Relaxed structures: BaGaAlS4

In BaGaAlS4, every Ba atom was replaced by Ca or Sr. Each began in the structure of BaGaAlS4, and the atoms and the lattice relaxed within its symmetry.

BaGaAlS4 (P4/nbm), relaxed in BLYP (VASP):
{"group": "P4/nbm", "origin": 2, "cell": {"a": 8.06, "c": 6.106}, "sites": [["Al", "2c", 0.25, 0.75, 0], ["Ba", "2a", 0.25, 0.25, 0], ["Ga", "2d", 0.25, 0.75, 0.5], ["S", "8m", 0.0972, 0.5972, 0.2418]]}

BaGaAlS4 (P4/nbm), relaxed in HSE06 (VASP):
{"group": "P4/nbm", "origin": 2, "cell": {"a": 7.815, "c": 5.957}, "sites": [["Al", "2c", 0.25, 0.75, 0], ["Ba", "2a", 0.25, 0.25, 0], ["Ga", "2d", 0.25, 0.75, 0.5], ["S", "8m", 0.0945, 0.5945, 0.2449]]}

CaGaAlS4 (P4/nbm), relaxed in PBEsol (our DFT code):
{"group": "P4/nbm", "origin": 2, "cell": {"a": 7.1, "c": 5.908}, "sites": [["Al", "2c", 0.25, 0.75, 0], ["Ca", "2a", 0.25, 0.25, 0], ["Ga", "2d", 0.25, 0.75, 0.5], ["S", "8m", 0.0772, 0.5772, 0.2432]]}

CaGaAlS4 (P4/nbm), relaxed in BLYP (VASP):
{"group": "P4/nbm", "origin": 2, "cell": {"a": 7.43, "c": 6.089}, "sites": [["Al", "2c", 0.25, 0.75, 0], ["Ca", "2a", 0.25, 0.25, 0], ["Ga", "2d", 0.25, 0.75, 0.5], ["S", "8m", 0.0842, 0.5842, 0.2388]]}

SrGaAlS4 (P4/nbm), relaxed in r2SCAN (our DFT code):
{"group": "P4/nbm", "origin": 2, "cell": {"a": 7.485, "c": 5.947}, "sites": [["Al", "2c", 0.25, 0.75, 0], ["Ga", "2d", 0.25, 0.75, 0.5], ["S", "8m", 0.0873, 0.5873, 0.2445], ["Sr", "2a", 0.25, 0.25, 0]]}

SrGaAlS4 (P4/nbm), relaxed in BLYP (VASP):
{"group": "P4/nbm", "origin": 2, "cell": {"a": 7.724, "c": 6.098}, "sites": [["Al", "2c", 0.25, 0.75, 0], ["Ga", "2d", 0.25, 0.75, 0.5], ["S", "8m", 0.0905, 0.5905, 0.2406], ["Sr", "2a", 0.25, 0.25, 0]]}

SrGaAlS4 (P4/nbm), held on the lattice of BaGaAlS4, relaxed in r2SCAN (our DFT code):
{"group": "P4/nbm", "origin": 2, "cell": {"a": 7.816, "c": 5.951}, "sites": [["Al", "2c", 0.25, 0.75, 0], ["Ga", "2d", 0.25, 0.75, 0.5], ["S", "8m", 0.0929, 0.5929, 0.243], ["Sr", "2a", 0.25, 0.25, 0]]}

SrGaAlS4 (P4/nbm), held on the lattice of BaGaAlS4, relaxed in PBEsol (our DFT code):
{"group": "P4/nbm", "origin": 2, "cell": {"a": 7.674, "c": 5.923}, "sites": [["Al", "2c", 0.25, 0.75, 0], ["Ga", "2d", 0.25, 0.75, 0.5], ["S", "8m", 0.0892, 0.5892, 0.2432], ["Sr", "2a", 0.25, 0.25, 0]]}

SrGaAlS4 (P4/nbm), held on the lattice of BaGaAlS4, relaxed in BLYP (VASP):
{"group": "P4/nbm", "origin": 2, "cell": {"a": 8.06, "c": 6.106}, "sites": [["Al", "2c", 0.25, 0.75, 0], ["Ga", "2d", 0.25, 0.75, 0.5], ["S", "8m", 0.096, 0.596, 0.2392], ["Sr", "2a", 0.25, 0.25, 0]]}

SrGaAlS4 (P4/nbm), held on the lattice of BaGaAlS4, relaxed in HSE06 (VASP):
{"group": "P4/nbm", "origin": 2, "cell": {"a": 7.815, "c": 5.957}, "sites": [["Al", "2c", 0.25, 0.75, 0], ["Ga", "2d", 0.25, 0.75, 0.5], ["S", "8m", 0.0934, 0.5934, 0.2425], ["Sr", "2a", 0.25, 0.25, 0]]}
